Relaxed structures: P63/mmc Nb2GaC(0001) on R-3m RbErS2(0001)

7 cells of Nb2GaC(0001) on 4 of RbErS2(0001), with [1-540] along [1-210]; the film is strained by −3.3% and −3.3% in the plane and +2.8% along its normal. The learned potential PET-MAD placed the film on the substrate, for up to three pairs of terminations. DFT then relaxed up to 6 Å on each side of the interface, with the rest of the substrate held and the rest of the film rigid, and the same atoms of each slab alone.

The interface (14 C, 12 Er, 14 Ga, 28 Nb, 12 Rb and 24 S atoms), relaxed in r2SCAN+rVV10:
104
Lattice="-7.9986 0 0 3.9993 -6.927 0 0 0 51.2" pbc="T T F"
Rb -2.022 -3.477 6.749
Rb -4.022 -0.013 6.749
S -4.001 -4.616 8.833
S -0.007 -4.62 8.812
S -6 -1.153 8.833
S -2.006 -1.156 8.812
Er -2.021 -5.783 10.325
Er 2.01 -5.767 10.291
Er -4.021 -2.319 10.325
Er 0.01 -2.304 10.291
S 0.009 -6.919 11.811
S -1.99 -3.455 11.811
S 1.985 -3.469 11.811
S -0.015 -0.006 11.811
Rb -3.999 -4.618 14.13
Rb 0 -4.618 14.13
Rb -5.999 -1.155 14.13
Rb -2 -1.155 14.13
S -2 -5.772 16.473
S 2 -5.772 16.473
S -3.999 -2.309 16.473
S 0 -2.309 16.473
Er -2 -3.463 17.934
Er 2 -3.463 17.934
Er -3.999 0 17.934
Er 0 0 17.934
S -3.999 -4.618 19.394
S 0 -4.618 19.394
S -5.999 -1.155 19.394
S -2 -1.155 19.394
Rb -2 -5.772 21.738
Rb 2 -5.772 21.738
Rb -3.999 -2.309 21.738
Rb 0 -2.309 21.738
S -3.993 -6.916 24.058
S -5.991 -3.457 24.059
S -2.014 -3.469 24.06
S -4.008 -0.002 24.055
Er 0.009 -4.607 25.529
Er -1.992 -1.143 25.526
Er -4.026 -4.626 25.568
Er -6.016 -1.156 25.554
S -0.005 -2.303 26.946
S -2.003 -5.758 26.97
S 1.973 -5.781 26.968
S -3.999 -2.303 26.967
Rb -1.952 -3.412 29.138
Rb -4.066 -0.033 29.153
Nb 2.538 -6.221 32.822
Nb -2.59 -5.229 32.836
Nb 0.251 -4.246 32.83
Nb -4.878 -3.247 32.823
Nb -2.031 -2.268 32.844
Nb -7.169 -1.271 32.818
Nb -4.307 -0.285 32.849
C -4.306 -4.903 34.044
C 1.408 -2.922 34.04
C -0.874 -0.94 34.044
C -2.022 -6.884 34.053
C 0.843 -5.886 34.056
C -1.444 -3.914 34.061
C -3.734 -1.939 34.061
Nb -3.72 -6.552 35.325
Nb -0.862 -5.561 35.337
Nb 1.998 -4.57 35.326
Nb -3.148 -3.585 35.333
Nb -0.288 -2.591 35.33
Nb -5.436 -1.605 35.327
Nb -2.575 -0.612 35.334
Ga 2.549 -6.222 37.556
Ga -2.593 -5.232 37.556
Ga 0.264 -4.242 37.556
Ga -4.878 -3.253 37.556
Ga -2.021 -2.263 37.556
Ga -7.163 -1.274 37.556
Ga -4.306 -0.284 37.556
Nb -3.739 -6.554 39.76
Nb -0.882 -5.564 39.76
Nb 1.974 -4.574 39.76
Nb -3.167 -3.585 39.76
Nb -0.311 -2.595 39.76
Nb -5.453 -1.606 39.76
Nb -2.596 -0.616 39.76
C -2.027 -6.884 41.043
C 0.83 -5.895 41.043
C -4.312 -4.905 41.043
C -1.455 -3.916 41.043
C 1.401 -2.926 41.043
C -3.741 -1.937 41.043
C -0.884 -0.947 41.043
Nb 2.546 -6.224 42.301
Nb -2.596 -5.234 42.301
Nb 0.26 -4.245 42.301
Nb -4.882 -3.255 42.301
Nb -2.025 -2.265 42.301
Nb -7.167 -1.276 42.301
Nb -4.31 -0.286 42.301
Ga -3.733 -6.551 44.49
Ga -0.876 -5.561 44.49
Ga 1.981 -4.572 44.49
Ga -3.161 -3.582 44.49
Ga -0.305 -2.593 44.49
Ga -5.447 -1.603 44.49
Ga -2.59 -0.614 44.49

The strained slab of P63/mmc Nb2GaC(0001) alone (14 C, 14 Ga and 28 Nb atoms), relaxed in r2SCAN+rVV10:
56
Lattice="-7.9986 0 0 3.9993 -6.927 0 0 0 25.6" pbc="T T F"
Nb 2.543 -6.212 6.962
Nb -2.599 -5.222 6.962
Nb 0.257 -4.233 6.962
Nb -4.884 -3.243 6.962
Nb -2.028 -2.254 6.962
Nb -7.17 -1.264 6.962
Nb -4.313 -0.275 6.962
C -2.02 -6.873 8.182
C 0.837 -5.884 8.182
C -4.305 -4.894 8.182
C -1.448 -3.905 8.182
C 1.408 -2.915 8.182
C -3.734 -1.925 8.182
C -0.877 -0.936 8.182
Nb -3.72 -6.545 9.463
Nb -0.863 -5.555 9.463
Nb 1.994 -4.565 9.463
Nb -3.148 -3.576 9.463
Nb -0.292 -2.586 9.463
Nb -5.433 -1.597 9.463
Nb -2.577 -0.607 9.463
Ga 2.551 -6.216 11.688
Ga -2.591 -5.226 11.688
Ga 0.266 -4.237 11.688
Ga -4.876 -3.247 11.688
Ga -2.019 -2.258 11.688
Ga -7.161 -1.268 11.688
Ga -4.305 -0.279 11.688
Nb -3.737 -6.548 13.892
Nb -0.88 -5.558 13.892
Nb 1.976 -4.569 13.892
Nb -3.166 -3.579 13.892
Nb -0.309 -2.59 13.892
Nb -5.451 -1.6 13.892
Nb -2.594 -0.611 13.892
C -2.025 -6.879 15.175
C 0.832 -5.889 15.175
C -4.31 -4.899 15.175
C -1.453 -3.91 15.175
C 1.403 -2.92 15.175
C -3.739 -1.931 15.175
C -0.882 -0.941 15.175
Nb 2.548 -6.218 16.433
Nb -2.594 -5.228 16.433
Nb 0.262 -4.239 16.433
Nb -4.88 -3.249 16.433
Nb -2.023 -2.26 16.433
Nb -7.165 -1.27 16.433
Nb -4.308 -0.281 16.433
Ga -3.731 -6.545 18.622
Ga -0.874 -5.556 18.622
Ga 1.983 -4.566 18.622
Ga -3.159 -3.576 18.622
Ga -0.303 -2.587 18.622
Ga -5.445 -1.597 18.622
Ga -2.588 -0.608 18.622

The interface (14 C, 12 Er, 14 Ga, 28 Nb, 12 Rb and 24 S atoms), relaxed in r2SCAN+rVV10:
104
Lattice="-7.9986 0 0 3.9993 -6.927 0 0 0 51.2" pbc="T T F"
Rb -2.022 -3.477 6.781
Rb -4.022 -0.013 6.781
S -0.007 -4.62 8.844
S -2.006 -1.156 8.844
S -4.001 -4.616 8.865
S -6 -1.153 8.865
Er 2.01 -5.767 10.323
Er 0.01 -2.304 10.323
Er -2.021 -5.783 10.358
Er -4.021 -2.319 10.358
S 0.009 -6.919 11.843
S -1.99 -3.455 11.843
S 1.985 -3.469 11.843
S -0.015 -0.006 11.843
Rb -3.999 -4.618 14.162
Rb 0 -4.618 14.162
Rb -5.999 -1.155 14.162
Rb -2 -1.155 14.162
S -2 -5.772 16.505
S 2 -5.772 16.505
S -3.999 -2.309 16.505
S 0 -2.309 16.505
Er -2 -3.463 17.966
Er 2 -3.463 17.966
Er -3.999 0 17.966
Er 0 0 17.966
S -3.999 -4.618 19.427
S 0 -4.618 19.427
S -5.999 -1.155 19.427
S -2 -1.155 19.427
Rb -2 -5.772 21.77
Rb 2 -5.772 21.77
Rb -3.999 -2.309 21.77
Rb 0 -2.309 21.77
S -3.988 -6.921 24.104
S -5.987 -3.458 24.103
S -2.008 -3.471 24.104
S -4.007 -0.008 24.103
Er -4.017 -4.627 25.605
Er 0.014 -4.61 25.57
Er -6.016 -1.163 25.603
Er -1.986 -1.147 25.57
S -1.997 -5.766 27.022
S 1.988 -5.778 27.01
S -3.995 -2.305 27.023
S -0.008 -2.313 27.007
Rb -0.006 -6.925 29.175
Rb -1.983 -3.454 29.181
Ga -3.599 -5.454 32.724
Ga -0.793 -4.586 32.705
Ga -3.192 -2.458 32.726
Ga 1.556 -6.517 32.754
Ga -5.958 -3.502 32.758
Ga -0.268 -1.542 32.752
Ga -5.431 -0.494 32.759
Nb -0.328 -6.126 34.992
Nb 2.526 -5.127 34.978
Nb -2.621 -4.129 34.974
Nb 0.232 -3.155 34.977
Nb -4.915 -2.151 34.995
Nb -2.053 -1.179 34.999
Nb -7.198 -0.175 34.984
C -2.031 -5.791 36.242
C 0.83 -4.804 36.247
C -4.316 -3.811 36.246
C -6.609 -1.835 36.249
C 3.108 -6.781 36.251
C -1.456 -2.829 36.253
C -3.746 -0.849 36.26
Nb 1.413 -6.457 37.521
Nb -3.729 -5.468 37.516
Nb -0.873 -4.481 37.517
Nb 1.982 -3.492 37.519
Nb -3.159 -2.504 37.521
Nb -0.301 -1.512 37.519
Nb -5.447 -0.521 37.52
Ga -0.318 -6.115 39.734
Ga 2.539 -5.126 39.734
Ga -2.603 -4.136 39.734
Ga 0.254 -3.147 39.734
Ga -4.888 -2.157 39.734
Ga -2.032 -1.168 39.734
Ga -7.174 -0.178 39.734
Nb 1.397 -6.447 41.94
Nb -3.745 -5.457 41.94
Nb -0.889 -4.468 41.94
Nb 1.968 -3.478 41.94
Nb -3.174 -2.489 41.94
Nb -0.317 -1.499 41.94
Nb -5.459 -0.51 41.94
C 3.112 -6.779 43.261
C -2.03 -5.789 43.261
C 0.827 -4.8 43.261
C -4.315 -3.81 43.261
C -1.458 -2.82 43.261
C -6.6 -1.831 43.261
C -3.744 -0.841 43.261
Nb -0.314 -6.118 44.442
Nb 2.543 -5.128 44.442
Nb -2.599 -4.139 44.442
Nb 0.257 -3.149 44.442
Nb -4.885 -2.16 44.442
Nb -2.028 -1.17 44.442
Nb -7.17 -0.18 44.442

The strained slab of P63/mmc Nb2GaC(0001) alone (14 C, 14 Ga and 28 Nb atoms), relaxed in r2SCAN+rVV10:
56
Lattice="-7.9986 0 0 3.9993 -6.927 0 0 0 25.6" pbc="T T F"
Ga 1.48 -6.49 6.933
Ga -3.661 -5.501 6.933
Ga -0.805 -4.511 6.933
Ga -5.947 -3.522 6.933
Ga -3.09 -2.532 6.933
Ga -0.234 -1.542 6.933
Ga -5.375 -0.553 6.933
Nb -0.316 -6.131 9.167
Nb 2.541 -5.142 9.167
Nb -2.601 -4.152 9.167
Nb 0.255 -3.163 9.167
Nb -4.886 -2.173 9.167
Nb -2.03 -1.183 9.167
Nb -7.172 -0.194 9.167
C 3.133 -6.799 10.432
C -2.009 -5.809 10.432
C 0.847 -4.82 10.432
C -4.295 -3.83 10.432
C -1.438 -2.841 10.432
C -6.58 -1.851 10.432
C -3.723 -0.861 10.432
Nb 1.435 -6.476 11.7
Nb -3.707 -5.486 11.7
Nb -0.85 -4.497 11.7
Nb 2.007 -3.507 11.7
Nb -3.135 -2.518 11.7
Nb -0.279 -1.528 11.7
Nb -5.421 -0.538 11.7
Ga -0.291 -6.134 13.913
Ga 2.565 -5.144 13.913
Ga -2.577 -4.155 13.913
Ga 0.28 -3.165 13.913
Ga -4.862 -2.176 13.913
Ga -2.005 -1.186 13.913
Ga -7.147 -0.196 13.913
Nb 1.423 -6.465 16.118
Nb -3.719 -5.476 16.118
Nb -0.863 -4.486 16.118
Nb 1.994 -3.497 16.118
Nb -3.148 -2.507 16.118
Nb -0.291 -1.518 16.118
Nb -5.433 -0.528 16.118
C 3.139 -6.797 17.439
C -2.003 -5.807 17.439
C 0.853 -4.818 17.439
C -4.289 -3.828 17.439
C -1.432 -2.839 17.439
C -6.574 -1.849 17.439
C -3.717 -0.86 17.439
Nb -0.288 -6.136 18.621
Nb 2.569 -5.147 18.621
Nb -2.573 -4.157 18.621
Nb 0.284 -3.167 18.621
Nb -4.858 -2.178 18.621
Nb -2.002 -1.188 18.621
Nb -7.144 -0.199 18.621
